Relaxed structures from a DFT study of CO adsorbed on Rh(211) precovered with 15.0 O per nm²

They can include metastable forms and reference structures, such as a clean host or a free molecule. Learned potentials proposed many of the starting structures, and made any amorphous part.

A slab (O16Rh72), relaxed in rev-vdW-DF2 with the first 36 atoms held:
88
Lattice="10.4379 0 0 -2.0876 10.227 0 0 0 25" pbc="T T F"
Rh 9.394 0.852 6
Rh 7.307 2.557 6
Rh 5.219 4.261 6
Rh 3.131 5.966 6
Rh 1.044 7.67 6
Rh -1.044 9.375 6
Rh 3.479 0 6.778
Rh 1.392 1.704 6.778
Rh -0.696 3.409 6.778
Rh 7.654 5.114 6.778
Rh 5.567 6.818 6.778
Rh 3.479 8.523 6.778
Rh 5.915 0.852 7.556
Rh 3.827 2.557 7.556
Rh 1.74 4.261 7.556
Rh -0.348 5.966 7.556
Rh 8.002 7.67 7.556
Rh 5.915 9.375 7.556
Rh 0 0 8.334
Rh 8.35 1.704 8.334
Rh 6.263 3.409 8.334
Rh 4.175 5.114 8.334
Rh 2.088 6.818 8.334
Rh 0 8.523 8.334
Rh 2.436 0.852 9.112
Rh 0.348 2.557 9.112
Rh 8.698 4.261 9.112
Rh 6.611 5.966 9.112
Rh 4.523 7.67 9.112
Rh 2.436 9.375 9.112
Rh 6.959 0 9.89
Rh 4.871 1.704 9.89
Rh 2.783 3.409 9.89
Rh 0.696 5.114 9.89
Rh -1.392 6.818 9.89
Rh 6.959 8.523 9.89
Rh 9.405 0.848 10.618
Rh 7.33 2.563 10.626
Rh 5.213 4.27 10.628
Rh 3.129 5.954 10.708
Rh 1.034 7.658 10.685
Rh -1.052 9.362 10.692
Rh 1.374 1.7 11.421
Rh -0.689 3.421 11.44
Rh 5.559 6.787 11.431
Rh 3.465 8.525 11.441
Rh 7.659 5.117 11.455
Rh 1.397 10.219 11.456
Rh 3.861 2.583 12.116
Rh 5.923 9.409 12.119
Rh 5.928 0.863 12.169
Rh 1.723 4.22 12.243
Rh -0.363 5.943 12.211
Rh 7.977 7.639 12.201
Rh 8.328 1.752 12.903
Rh 6.309 3.395 12.89
Rh 2.021 6.763 13.046
Rh 8.278 10.179 12.999
Rh 4.25 5.006 13.083
Rh -0.061 8.451 13.098
Rh 8.696 4.267 13.837
Rh 2.461 0.763 13.926
Rh 0.406 2.588 13.912
Rh 6.635 6.031 13.872
Rh 4.457 7.762 13.895
O 3.856 2.159 14.038
Rh 2.633 9.619 13.971
O 5.616 9.371 14.078
O 3.385 6.269 14.358
O 1.445 8.15 14.358
O -0.888 9.652 14.44
O 9.409 1.091 14.499
Rh 0.819 5.099 14.856
Rh -1.357 6.801 14.877
O 4.809 4.295 14.991
Rh 7.489 0.824 15.139
Rh 5.507 2.424 15.133
Rh 7.155 8.651 15.118
O 1.712 2.012 15.315
Rh 3.006 3.487 15.292
O -0.483 3.703 15.26
O 7.839 5.329 15.26
O 5.821 7.226 15.271
O 5.571 0.414 15.396
O 0.195 6.527 15.901
O 7.145 2.441 16.105
O 8.467 8.038 16.22
O 2.117 4.732 16.271

A slab (O16Rh72), relaxed in rev-vdW-DF2 with the first 36 atoms held:
88
Lattice="10.4379 0 0 -2.0876 10.227 0 0 0 25" pbc="T T F"
Rh 9.394 0.852 6
Rh 7.307 2.557 6
Rh 5.219 4.261 6
Rh 3.131 5.966 6
Rh 1.044 7.67 6
Rh -1.044 9.375 6
Rh 3.479 0 6.778
Rh 1.392 1.704 6.778
Rh -0.696 3.409 6.778
Rh 7.654 5.114 6.778
Rh 5.567 6.818 6.778
Rh 3.479 8.523 6.778
Rh 5.915 0.852 7.556
Rh 3.827 2.557 7.556
Rh 1.74 4.261 7.556
Rh -0.348 5.966 7.556
Rh 8.002 7.67 7.556
Rh 5.915 9.375 7.556
Rh 0 0 8.334
Rh 8.35 1.704 8.334
Rh 6.263 3.409 8.334
Rh 4.175 5.114 8.334
Rh 2.088 6.818 8.334
Rh 0 8.523 8.334
Rh 2.436 0.852 9.112
Rh 0.348 2.557 9.112
Rh 8.698 4.261 9.112
Rh 6.611 5.966 9.112
Rh 4.523 7.67 9.112
Rh 2.436 9.375 9.112
Rh 6.959 0 9.89
Rh 4.871 1.704 9.89
Rh 2.783 3.409 9.89
Rh 0.696 5.114 9.89
Rh -1.392 6.818 9.89
Rh 6.959 8.523 9.89
Rh 9.39 0.847 10.659
Rh 7.311 2.561 10.666
Rh 5.222 4.267 10.666
Rh 3.127 5.96 10.658
Rh 1.049 7.675 10.666
Rh -1.04 9.38 10.666
Rh 3.479 -0.001 11.445
Rh 1.384 1.705 11.442
Rh -0.694 3.401 11.442
Rh 7.654 5.113 11.445
Rh 5.559 6.819 11.441
Rh 3.481 8.515 11.441
Rh 5.895 0.853 12.166
Rh 3.832 2.537 12.166
Rh 1.731 4.25 12.182
Rh -0.368 5.966 12.165
Rh 8.006 7.651 12.166
Rh 5.906 9.363 12.182
Rh 10.368 0.009 13.01
Rh 8.375 1.637 13.01
Rh 6.226 3.364 13.011
Rh 4.105 5.123 13.01
Rh 2.112 6.751 13.01
Rh -0.037 8.478 13.011
Rh 0.388 2.606 13.826
Rh 4.564 7.719 13.825
Rh 2.559 1.012 13.925
Rh 8.83 4.415 13.925
Rh 6.735 6.126 13.925
Rh 2.566 9.528 13.925
O 7.631 2.908 14.304
O 5.498 4.649 14.305
O 1.368 8.021 14.305
O -0.765 9.762 14.306
Rh 7.078 0.036 14.703
O 9.121 0.518 14.691
Rh 2.794 3.533 14.702
Rh 0.816 5.149 14.703
O 2.858 5.631 14.692
Rh 6.969 8.646 14.703
Rh 5.011 1.876 15.036
Rh -1.251 6.99 15.038
O 3.812 0.407 15.331
O 1.634 2.081 15.283
O -0.375 3.722 15.283
O 7.987 5.521 15.331
O 5.809 7.195 15.284
O 3.8 8.836 15.283
O 6.564 1.362 15.955
O 4.196 3.294 15.955
O 0.301 6.474 15.957
O 8.371 8.408 15.956

A slab (O16Rh72), relaxed in rev-vdW-DF2 with the first 36 atoms held:
88
Lattice="10.4379 0 0 -2.0876 10.227 0 0 0 25" pbc="T T F"
Rh 9.394 0.852 6
Rh 7.307 2.557 6
Rh 5.219 4.261 6
Rh 3.131 5.966 6
Rh 1.044 7.67 6
Rh -1.044 9.375 6
Rh 3.479 0 6.778
Rh 1.392 1.704 6.778
Rh -0.696 3.409 6.778
Rh 7.654 5.114 6.778
Rh 5.567 6.818 6.778
Rh 3.479 8.523 6.778
Rh 5.915 0.852 7.556
Rh 3.827 2.557 7.556
Rh 1.74 4.261 7.556
Rh -0.348 5.966 7.556
Rh 8.002 7.67 7.556
Rh 5.915 9.375 7.556
Rh 0 0 8.334
Rh 8.35 1.704 8.334
Rh 6.263 3.409 8.334
Rh 4.175 5.114 8.334
Rh 2.088 6.818 8.334
Rh 0 8.523 8.334
Rh 2.436 0.852 9.112
Rh 0.348 2.557 9.112
Rh 8.698 4.261 9.112
Rh 6.611 5.966 9.112
Rh 4.523 7.67 9.112
Rh 2.436 9.375 9.112
Rh 6.959 0 9.89
Rh 4.871 1.704 9.89
Rh 2.783 3.409 9.89
Rh 0.696 5.114 9.89
Rh -1.392 6.818 9.89
Rh 6.959 8.523 9.89
Rh 7.315 2.567 10.633
Rh 5.222 4.277 10.626
Rh 9.394 0.849 10.656
Rh 3.099 5.963 10.655
Rh 1.023 7.66 10.691
Rh -1.047 9.366 10.659
Rh 1.361 1.697 11.431
Rh 7.671 5.104 11.447
Rh 5.561 6.784 11.39
Rh 3.465 8.521 11.392
Rh 1.366 10.224 11.415
Rh 9.733 3.405 11.452
Rh 3.86 2.606 12.126
Rh 7.964 7.643 12.139
Rh 5.942 0.886 12.194
Rh 1.697 4.24 12.202
Rh -0.377 5.938 12.22
Rh 5.91 9.395 12.154
Rh 6.308 3.48 12.911
Rh 8.369 1.72 12.973
Rh 4.147 5.119 12.954
Rh 8.257 10.216 13.032
Rh 1.99 6.75 13.107
Rh -0.058 8.414 13.118
Rh 0.427 2.567 13.833
Rh 4.533 7.604 13.802
Rh 2.469 9.463 13.812
Rh 2.6 0.937 13.887
Rh 8.736 4.241 13.873
O 7.374 7.276 14.022
O 3.988 2.375 14.086
O 5.568 9.207 14.119
O 5.833 0.677 14.23
O -0.748 9.818 14.319
O 3.373 6.238 14.442
Rh 6.186 5.664 14.508
O 1.382 8.086 14.491
Rh 0.808 5.007 14.981
Rh -1.304 6.782 15.015
Rh 5.697 2.484 15.146
Rh 7.645 0.776 15.242
O 1.804 2.163 15.231
Rh 7.208 9.013 15.185
O -0.473 3.566 15.271
Rh 3.133 3.66 15.334
O 7.916 5.272 15.373
O 5.123 4.344 15.526
O 0.142 6.383 16.084
O 9.236 0.423 16.2
O 7.286 2.427 16.168
O 8.606 8.238 16.153
O 2.138 4.767 16.381

A slab (O16Rh72), relaxed in rev-vdW-DF2 with the first 36 atoms held:
88
Lattice="10.4379 0 0 -2.0876 10.227 0 0 0 25" pbc="T T F"
Rh 9.394 0.852 6
Rh 7.307 2.557 6
Rh 5.219 4.261 6
Rh 3.131 5.966 6
Rh 1.044 7.67 6
Rh -1.044 9.375 6
Rh 3.479 0 6.778
Rh 1.392 1.704 6.778
Rh -0.696 3.409 6.778
Rh 7.654 5.114 6.778
Rh 5.567 6.818 6.778
Rh 3.479 8.523 6.778
Rh 5.915 0.852 7.556
Rh 3.827 2.557 7.556
Rh 1.74 4.261 7.556
Rh -0.348 5.966 7.556
Rh 8.002 7.67 7.556
Rh 5.915 9.375 7.556
Rh 0 0 8.334
Rh 8.35 1.704 8.334
Rh 6.263 3.409 8.334
Rh 4.175 5.114 8.334
Rh 2.088 6.818 8.334
Rh 0 8.523 8.334
Rh 2.436 0.852 9.112
Rh 0.348 2.557 9.112
Rh 8.698 4.261 9.112
Rh 6.611 5.966 9.112
Rh 4.523 7.67 9.112
Rh 2.436 9.375 9.112
Rh 6.959 0 9.89
Rh 4.871 1.704 9.89
Rh 2.783 3.409 9.89
Rh 0.696 5.114 9.89
Rh -1.392 6.818 9.89
Rh 6.959 8.523 9.89
Rh 9.417 0.848 10.625
Rh 7.309 2.56 10.61
Rh -1.035 9.364 10.632
Rh 5.224 4.252 10.702
Rh 3.116 5.962 10.687
Rh 1.035 7.663 10.722
Rh 3.464 0.007 11.432
Rh 1.399 1.715 11.445
Rh -0.686 3.408 11.431
Rh 7.657 5.08 11.415
Rh 5.571 6.828 11.411
Rh 3.463 8.494 11.494
Rh 5.945 0.87 12.082
Rh 3.829 2.555 12.206
Rh 1.734 4.252 12.204
Rh -0.381 5.945 12.195
Rh 8.027 7.691 12.191
Rh 5.922 9.379 12.17
Rh 10.382 0.042 12.92
Rh 8.378 1.686 12.869
Rh 4.186 5.128 13.009
Rh -0.055 8.505 13.019
Rh 6.291 3.339 13.082
Rh 2.059 6.685 13.19
Rh 6.585 5.89 13.74
Rh 0.305 2.539 13.805
Rh 8.657 4.302 13.803
Rh 4.612 7.848 13.866
O 5.855 0.52 14.007
Rh 2.502 0.947 14.018
Rh 2.441 9.279 14.001
O 7.729 7.561 14.175
O -1.019 9.69 14.447
O 1.177 7.926 14.454
Rh 2.755 3.678 14.688
O 4.863 6.091 14.655
Rh 0.527 5.035 14.814
Rh 4.893 2.037 14.959
O 6.811 2.651 14.957
O 2.369 5.639 14.977
Rh 7.534 0.733 15.054
O -0.654 3.532 15.223
Rh 7.451 9.327 15.201
O 1.606 2.161 15.26
O 7.735 5.28 15.303
O 5.509 8.972 15.317
O 3.843 0.403 15.374
Rh 9.011 6.679 15.597
O 4.236 3.509 15.869
O 9.129 0.75 16.089
O 0.044 6.042 16.437
O 8.291 8.166 16.489

A slab (CO17Rh72), relaxed in rev-vdW-DF2 with the first 36 atoms held:
90
Lattice="10.4379 0 0 -2.0876 10.227 0 0 0 25" pbc="T T F"
Rh 9.394 0.852 6
Rh 7.307 2.557 6
Rh 5.219 4.261 6
Rh 3.131 5.966 6
Rh 1.044 7.67 6
Rh -1.044 9.375 6
Rh 3.479 0 6.778
Rh 1.392 1.704 6.778
Rh -0.696 3.409 6.778
Rh 7.654 5.114 6.778
Rh 5.567 6.818 6.778
Rh 3.479 8.523 6.778
Rh 5.915 0.852 7.556
Rh 3.827 2.557 7.556
Rh 1.74 4.261 7.556
Rh -0.348 5.966 7.556
Rh 8.002 7.67 7.556
Rh 5.915 9.375 7.556
Rh 0 0 8.334
Rh 8.35 1.704 8.334
Rh 6.263 3.409 8.334
Rh 4.175 5.114 8.334
Rh 2.088 6.818 8.334
Rh 0 8.523 8.334
Rh 2.436 0.852 9.112
Rh 0.348 2.557 9.112
Rh 8.698 4.261 9.112
Rh 6.611 5.966 9.112
Rh 4.523 7.67 9.112
Rh 2.436 9.375 9.112
Rh 6.959 0 9.89
Rh 4.871 1.704 9.89
Rh 2.783 3.409 9.89
Rh 0.696 5.114 9.89
Rh -1.392 6.818 9.89
Rh 6.959 8.523 9.89
Rh 5.221 4.255 10.61
Rh 3.143 5.98 10.624
Rh 9.382 0.844 10.684
Rh 7.293 2.535 10.66
Rh 1.041 7.669 10.669
Rh -1.053 9.365 10.699
Rh 1.381 1.677 11.43
Rh 9.747 3.368 11.395
Rh 7.668 5.069 11.38
Rh 5.583 6.807 11.403
Rh 3.491 8.511 11.42
Rh 1.367 10.19 11.458
Rh 1.723 4.286 12.146
Rh 5.894 0.821 12.198
Rh 3.81 2.558 12.156
Rh -0.337 5.958 12.164
Rh 7.98 7.683 12.211
Rh 5.899 9.377 12.241
Rh 4.081 5.058 12.924
Rh 6.174 3.414 12.982
Rh 2.043 6.772 12.963
Rh 10.398 0.007 13.107
Rh 8.294 1.754 13.081
Rh -0.109 8.386 13.162
Rh 8.86 4.387 13.687
Rh 6.81 5.84 13.664
Rh 2.742 0.972 13.908
Rh 0.672 2.803 13.852
Rh 4.693 7.621 13.883
Rh 2.632 9.289 13.895
O 5.019 5.797 14.442
O 0.935 0.987 14.544
O 9.308 2.724 14.548
O 0.819 9.355 14.602
O 2.739 7.357 14.731
O 7.325 1.457 14.82
O 5.407 3.413 14.84
O -0.924 7.509 14.823
Rh 5.39 1.499 14.944
O 7.478 9.68 14.864
Rh 3.346 3.516 14.958
Rh 7.615 7.756 15.118
Rh 5.526 9.806 15.054
Rh 1.91 5.663 15.369
O 1.435 3.679 15.458
O 7.53 5.825 15.524
O 3.599 9.907 15.535
O 3.535 1.656 15.603
O 5.72 7.975 15.604
Rh -0.969 5.747 15.908
O 3.46 4.97 16.174
O 0.709 6.245 16.645
C 9.327 4.223 16.978
O 9.235 3.301 17.651

A slab (CO17Rh72), relaxed in rev-vdW-DF2 with the first 36 atoms held:
90
Lattice="10.4379 0 0 -2.0876 10.227 0 0 0 25" pbc="T T F"
Rh 9.394 0.852 6
Rh 7.307 2.557 6
Rh 5.219 4.261 6
Rh 3.131 5.966 6
Rh 1.044 7.67 6
Rh -1.044 9.375 6
Rh 3.479 0 6.778
Rh 1.392 1.704 6.778
Rh -0.696 3.409 6.778
Rh 7.654 5.114 6.778
Rh 5.567 6.818 6.778
Rh 3.479 8.523 6.778
Rh 5.915 0.852 7.556
Rh 3.827 2.557 7.556
Rh 1.74 4.261 7.556
Rh -0.348 5.966 7.556
Rh 8.002 7.67 7.556
Rh 5.915 9.375 7.556
Rh 0 0 8.334
Rh 8.35 1.704 8.334
Rh 6.263 3.409 8.334
Rh 4.175 5.114 8.334
Rh 2.088 6.818 8.334
Rh 0 8.523 8.334
Rh 2.436 0.852 9.112
Rh 0.348 2.557 9.112
Rh 8.698 4.261 9.112
Rh 6.611 5.966 9.112
Rh 4.523 7.67 9.112
Rh 2.436 9.375 9.112
Rh 6.959 0 9.89
Rh 4.871 1.704 9.89
Rh 2.783 3.409 9.89
Rh 0.696 5.114 9.89
Rh -1.392 6.818 9.89
Rh 6.959 8.523 9.89
Rh 5.222 4.265 10.645
Rh 9.397 0.853 10.664
Rh 7.312 2.562 10.664
Rh 3.136 5.972 10.664
Rh 1.044 7.673 10.664
Rh -1.053 9.363 10.679
Rh 3.477 0.001 11.427
Rh 1.393 1.702 11.427
Rh -0.696 3.411 11.438
Rh 7.65 5.117 11.438
Rh 5.571 6.815 11.438
Rh 3.481 8.523 11.438
Rh 5.914 0.831 12.166
Rh 3.815 2.542 12.187
Rh 1.719 4.257 12.166
Rh -0.353 5.954 12.174
Rh 7.993 7.659 12.213
Rh 5.905 9.367 12.174
Rh 8.311 1.66 12.999
Rh 6.189 3.426 12.988
Rh 4.208 5.045 12.988
Rh 2.052 6.771 12.999
Rh -0.04 8.478 13.039
Rh 8.315 10.179 13.039
Rh 6.666 6.034 13.828
Rh 2.491 0.92 13.88
Rh 0.452 2.681 13.915
Rh 8.806 4.402 13.921
Rh 4.641 7.806 13.92
Rh 2.538 9.503 13.915
O 7.565 2.941 14.29
O 3.458 6.296 14.29
O 9.656 1.209 14.358
O 1.342 8 14.357
O -0.812 9.659 14.434
Rh 4.894 1.845 14.68
Rh 2.916 3.46 14.679
O 4.947 3.928 14.683
Rh -1.351 6.914 14.805
Rh 7.045 8.583 14.808
Rh 7.064 0.164 14.93
Rh 0.834 5.249 14.926
O 3.776 0.388 15.3
O 1.713 2.072 15.299
O -0.372 3.799 15.316
O 7.874 5.45 15.284
O 5.853 7.101 15.285
O 3.798 8.918 15.317
O 6.298 1.574 15.928
O 2.369 4.782 15.925
O 0.097 6.593 16.002
O 6.44 9.935 16.007
C 8.436 8.201 16.263
O 8.678 8.495 17.353

A slab (CO17Rh72), relaxed in rev-vdW-DF2 with the first 36 atoms held:
90
Lattice="10.4379 0 0 -2.0876 10.227 0 0 0 25" pbc="T T F"
Rh 9.394 0.852 6
Rh 7.307 2.557 6
Rh 5.219 4.261 6
Rh 3.131 5.966 6
Rh 1.044 7.67 6
Rh -1.044 9.375 6
Rh 3.479 0 6.778
Rh 1.392 1.704 6.778
Rh -0.696 3.409 6.778
Rh 7.654 5.114 6.778
Rh 5.567 6.818 6.778
Rh 3.479 8.523 6.778
Rh 5.915 0.852 7.556
Rh 3.827 2.557 7.556
Rh 1.74 4.261 7.556
Rh -0.348 5.966 7.556
Rh 8.002 7.67 7.556
Rh 5.915 9.375 7.556
Rh 0 0 8.334
Rh 8.35 1.704 8.334
Rh 6.263 3.409 8.334
Rh 4.175 5.114 8.334
Rh 2.088 6.818 8.334
Rh 0 8.523 8.334
Rh 2.436 0.852 9.112
Rh 0.348 2.557 9.112
Rh 8.698 4.261 9.112
Rh 6.611 5.966 9.112
Rh 4.523 7.67 9.112
Rh 2.436 9.375 9.112
Rh 6.959 0 9.89
Rh 4.871 1.704 9.89
Rh 2.783 3.409 9.89
Rh 0.696 5.114 9.89
Rh -1.392 6.818 9.89
Rh 6.959 8.523 9.89
Rh 9.402 0.854 10.65
Rh 7.311 2.561 10.665
Rh 5.217 4.261 10.666
Rh 3.123 5.956 10.675
Rh 1.043 7.672 10.666
Rh -1.041 9.38 10.664
Rh 3.485 0.006 11.421
Rh 1.388 1.708 11.436
Rh -0.694 3.407 11.439
Rh 7.65 5.114 11.43
Rh 5.561 6.816 11.427
Rh 3.478 8.514 11.433
Rh 5.89 0.847 12.17
Rh 3.812 2.54 12.192
Rh 1.724 4.242 12.187
Rh -0.354 5.953 12.178
Rh 8.009 7.649 12.186
Rh 5.894 9.37 12.172
Rh 10.377 0.02 13.004
Rh 8.382 1.633 12.974
Rh 6.224 3.352 13.018
Rh 4.125 5.049 13.046
Rh 2.039 6.764 13.031
Rh -0.047 8.5 13.007
Rh 0.389 2.633 13.826
Rh 2.535 0.962 13.888
Rh 8.783 4.399 13.907
Rh 6.692 6.073 13.891
Rh 4.59 7.731 13.901
Rh 2.548 9.484 13.908
O 7.642 2.862 14.296
O 5.498 4.577 14.374
O 3.373 6.274 14.396
O 1.304 8.024 14.35
O -0.813 9.721 14.359
Rh 7.13 0.04 14.698
O 9.144 0.462 14.724
Rh 7.02 8.652 14.685
Rh 2.814 3.466 14.812
Rh -1.367 6.988 14.78
Rh 5.021 1.794 14.899
Rh 0.723 5.246 14.878
O 3.79 0.37 15.297
O 1.596 2.021 15.255
O -0.411 3.721 15.264
O 7.935 5.483 15.314
O 5.877 7.202 15.305
O 3.808 8.893 15.303
O 6.546 1.366 15.922
O 4.267 3.129 15.982
O 2.158 4.783 16.011
O 0.06 6.613 15.982
C 8.366 8.355 16.177
O 8.606 8.701 17.254

A slab (CO17Rh72), relaxed in rev-vdW-DF2 with the first 36 atoms held:
90
Lattice="10.4379 0 0 -2.0876 10.227 0 0 0 25" pbc="T T F"
Rh 9.394 0.852 6
Rh 7.307 2.557 6
Rh 5.219 4.261 6
Rh 3.131 5.966 6
Rh 1.044 7.67 6
Rh -1.044 9.375 6
Rh 3.479 0 6.778
Rh 1.392 1.704 6.778
Rh -0.696 3.409 6.778
Rh 7.654 5.114 6.778
Rh 5.567 6.818 6.778
Rh 3.479 8.523 6.778
Rh 5.915 0.852 7.556
Rh 3.827 2.557 7.556
Rh 1.74 4.261 7.556
Rh -0.348 5.966 7.556
Rh 8.002 7.67 7.556
Rh 5.915 9.375 7.556
Rh 0 0 8.334
Rh 8.35 1.704 8.334
Rh 6.263 3.409 8.334
Rh 4.175 5.114 8.334
Rh 2.088 6.818 8.334
Rh 0 8.523 8.334
Rh 2.436 0.852 9.112
Rh 0.348 2.557 9.112
Rh 8.698 4.261 9.112
Rh 6.611 5.966 9.112
Rh 4.523 7.67 9.112
Rh 2.436 9.375 9.112
Rh 6.959 0 9.89
Rh 4.871 1.704 9.89
Rh 2.783 3.409 9.89
Rh 0.696 5.114 9.89
Rh -1.392 6.818 9.89
Rh 6.959 8.523 9.89
Rh 5.223 4.254 10.614
Rh 3.137 5.972 10.621
Rh 9.396 0.845 10.657
Rh 7.289 2.539 10.673
Rh 1.027 7.668 10.674
Rh -1.054 9.367 10.696
Rh 1.394 1.678 11.431
Rh -0.689 3.378 11.393
Rh 7.655 5.074 11.392
Rh 5.581 6.815 11.385
Rh 3.481 8.512 11.403
Rh 1.37 10.193 11.452
Rh 5.885 0.817 12.228
Rh 3.83 2.566 12.17
Rh 1.719 4.257 12.173
Rh -0.36 5.941 12.183
Rh 7.974 7.691 12.204
Rh 5.906 9.372 12.204
Rh 4.102 5.082 12.912
Rh 2.02 6.747 12.94
Rh 8.297 1.684 13.015
Rh 6.2 3.399 13.034
Rh 10.398 0.04 13.118
Rh -0.128 8.386 13.164
Rh 8.777 4.349 13.704
Rh 6.774 5.882 13.677
Rh 0.518 2.755 13.849
Rh 4.613 7.688 13.768
Rh 2.55 9.291 13.847
Rh 2.769 1.021 13.922
O 4.984 5.89 14.439
O 0.95 1 14.572
O 9.101 2.634 14.562
O 0.767 9.39 14.609
O 2.681 7.367 14.693
O 5.393 3.448 14.845
O -1.015 7.595 14.823
O 7.356 9.891 14.839
Rh 3.348 3.548 14.897
Rh 5.356 10.084 14.945
Rh 7.511 7.952 15.021
Rh 5.444 1.513 15.101
Rh 1.854 5.656 15.33
O 1.402 3.683 15.367
O 5.614 8.241 15.445
O 7.435 6.051 15.536
O 3.459 9.842 15.531
O 3.569 1.726 15.64
O 7.201 1.508 15.852
Rh -1.08 5.822 15.868
O 3.399 4.981 16.148
O 0.632 6.232 16.578
C 9.189 4.293 16.936
O 9.107 3.381 17.622

A slab (CO17Rh72), relaxed in rev-vdW-DF2 with the first 36 atoms held:
90
Lattice="10.4379 0 0 -2.0876 10.227 0 0 0 25" pbc="T T F"
Rh 9.394 0.852 6
Rh 7.307 2.557 6
Rh 5.219 4.261 6
Rh 3.131 5.966 6
Rh 1.044 7.67 6
Rh -1.044 9.375 6
Rh 3.479 0 6.778
Rh 1.392 1.704 6.778
Rh -0.696 3.409 6.778
Rh 7.654 5.114 6.778
Rh 5.567 6.818 6.778
Rh 3.479 8.523 6.778
Rh 5.915 0.852 7.556
Rh 3.827 2.557 7.556
Rh 1.74 4.261 7.556
Rh -0.348 5.966 7.556
Rh 8.002 7.67 7.556
Rh 5.915 9.375 7.556
Rh 0 0 8.334
Rh 8.35 1.704 8.334
Rh 6.263 3.409 8.334
Rh 4.175 5.114 8.334
Rh 2.088 6.818 8.334
Rh 0 8.523 8.334
Rh 2.436 0.852 9.112
Rh 0.348 2.557 9.112
Rh 8.698 4.261 9.112
Rh 6.611 5.966 9.112
Rh 4.523 7.67 9.112
Rh 2.436 9.375 9.112
Rh 6.959 0 9.89
Rh 4.871 1.704 9.89
Rh 2.783 3.409 9.89
Rh 0.696 5.114 9.89
Rh -1.392 6.818 9.89
Rh 6.959 8.523 9.89
Rh 3.134 5.971 10.647
Rh 9.388 0.841 10.677
Rh 7.309 2.559 10.662
Rh 5.22 4.264 10.664
Rh 1.046 7.677 10.67
Rh -1.044 9.373 10.667
Rh 3.485 0.005 11.423
Rh 1.387 1.706 11.423
Rh 9.739 3.405 11.428
Rh 7.655 5.115 11.427
Rh 5.564 6.817 11.434
Rh 3.484 8.522 11.443
Rh 5.905 0.846 12.183
Rh 3.82 2.53 12.177
Rh 1.729 4.245 12.184
Rh -0.364 5.956 12.165
Rh 8 7.662 12.209
Rh 5.897 9.356 12.176
Rh 8.301 1.644 13.028
Rh 6.211 3.368 13.007
Rh 4.104 5.128 12.993
Rh 2.123 6.747 13
Rh -0.027 8.485 13.018
Rh 8.319 10.174 13.034
Rh 4.579 7.725 13.828
Rh 2.502 0.958 13.917
Rh 0.393 2.637 13.872
Rh 8.761 4.346 13.938
Rh 6.716 6.091 13.877
Rh 2.554 9.527 13.884
O 5.461 4.636 14.311
O 1.379 8.002 14.302
O 9.635 1.15 14.392
O 7.545 2.877 14.365
O -0.783 9.668 14.409
Rh 2.771 3.567 14.684
Rh 0.798 5.189 14.692
O 2.847 5.636 14.685
Rh -1.273 6.917 14.821
Rh 7.057 8.573 14.805
Rh 7.051 0.045 14.862
Rh 4.912 1.871 14.884
O 3.777 0.375 15.3
O 1.667 2.09 15.293
O -0.389 3.776 15.305
O 7.94 5.481 15.314
O 5.787 7.134 15.264
O 3.762 8.81 15.262
O 4.172 3.267 15.93
O 0.243 6.52 15.914
O 6.369 1.407 15.989
O 6.384 9.854 16.034
C 8.503 8.232 16.218
O -1.673 8.588 17.287

A slab (O16Rh72), relaxed in rev-vdW-DF2 with the first 36 atoms held:
88
Lattice="10.4379 0 0 -2.0876 10.227 0 0 0 25" pbc="T T F"
Rh 9.394 0.852 6
Rh 7.307 2.557 6
Rh 5.219 4.261 6
Rh 3.131 5.966 6
Rh 1.044 7.67 6
Rh -1.044 9.375 6
Rh 3.479 0 6.778
Rh 1.392 1.704 6.778
Rh -0.696 3.409 6.778
Rh 7.654 5.114 6.778
Rh 5.567 6.818 6.778
Rh 3.479 8.523 6.778
Rh 5.915 0.852 7.556
Rh 3.827 2.557 7.556
Rh 1.74 4.261 7.556
Rh -0.348 5.966 7.556
Rh 8.002 7.67 7.556
Rh 5.915 9.375 7.556
Rh 0 0 8.334
Rh 8.35 1.704 8.334
Rh 6.263 3.409 8.334
Rh 4.175 5.114 8.334
Rh 2.088 6.818 8.334
Rh 0 8.523 8.334
Rh 2.436 0.852 9.112
Rh 0.348 2.557 9.112
Rh 8.698 4.261 9.112
Rh 6.611 5.966 9.112
Rh 4.523 7.67 9.112
Rh 2.436 9.375 9.112
Rh 6.959 0 9.89
Rh 4.871 1.704 9.89
Rh 2.783 3.409 9.89
Rh 0.696 5.114 9.89
Rh -1.392 6.818 9.89
Rh 6.959 8.523 9.89
Rh 9.399 0.857 10.666
Rh 7.31 2.562 10.666
Rh 5.214 4.255 10.659
Rh 3.136 5.97 10.666
Rh 1.047 7.676 10.667
Rh -1.048 9.369 10.658
Rh 3.471 0 11.442
Rh 1.394 1.696 11.442
Rh -0.697 3.408 11.446
Rh 7.646 5.114 11.442
Rh 5.569 6.81 11.442
Rh 3.478 8.521 11.446
Rh 5.918 0.833 12.165
Rh 3.818 2.545 12.182
Rh 1.72 4.261 12.165
Rh -0.344 5.946 12.166
Rh 7.993 7.659 12.182
Rh 5.895 9.375 12.166
Rh 8.313 1.66 13.01
Rh 6.193 3.419 13.011
Rh 4.199 5.047 13.01
Rh 2.052 6.772 13.01
Rh -0.07 8.532 13.009
Rh -2.064 10.16 13.009
Rh 2.476 0.901 13.826
Rh 6.651 6.015 13.826
Rh 0.48 2.711 13.926
Rh 8.823 4.421 13.926
Rh 4.656 7.826 13.925
Rh 2.562 9.536 13.926
O 9.718 1.204 14.304
O 7.587 2.944 14.305
O 3.457 6.319 14.305
O 1.324 8.059 14.303
Rh 4.881 1.829 14.705
Rh 2.903 3.445 14.704
O 4.945 3.926 14.693
Rh -1.381 6.943 14.703
Rh 7.079 8.559 14.705
O -1.316 9.041 14.692
Rh 7.1 0.174 15.04
Rh 0.837 5.286 15.036
O 3.721 0.377 15.284
O 1.713 2.017 15.284
O -0.363 3.817 15.332
O 7.897 5.491 15.284
O 5.888 7.132 15.284
O 3.813 8.931 15.332
O 6.283 1.59 15.96
O 2.388 4.771 15.957
O 0.021 6.704 15.955
O 6.563 9.884 15.96
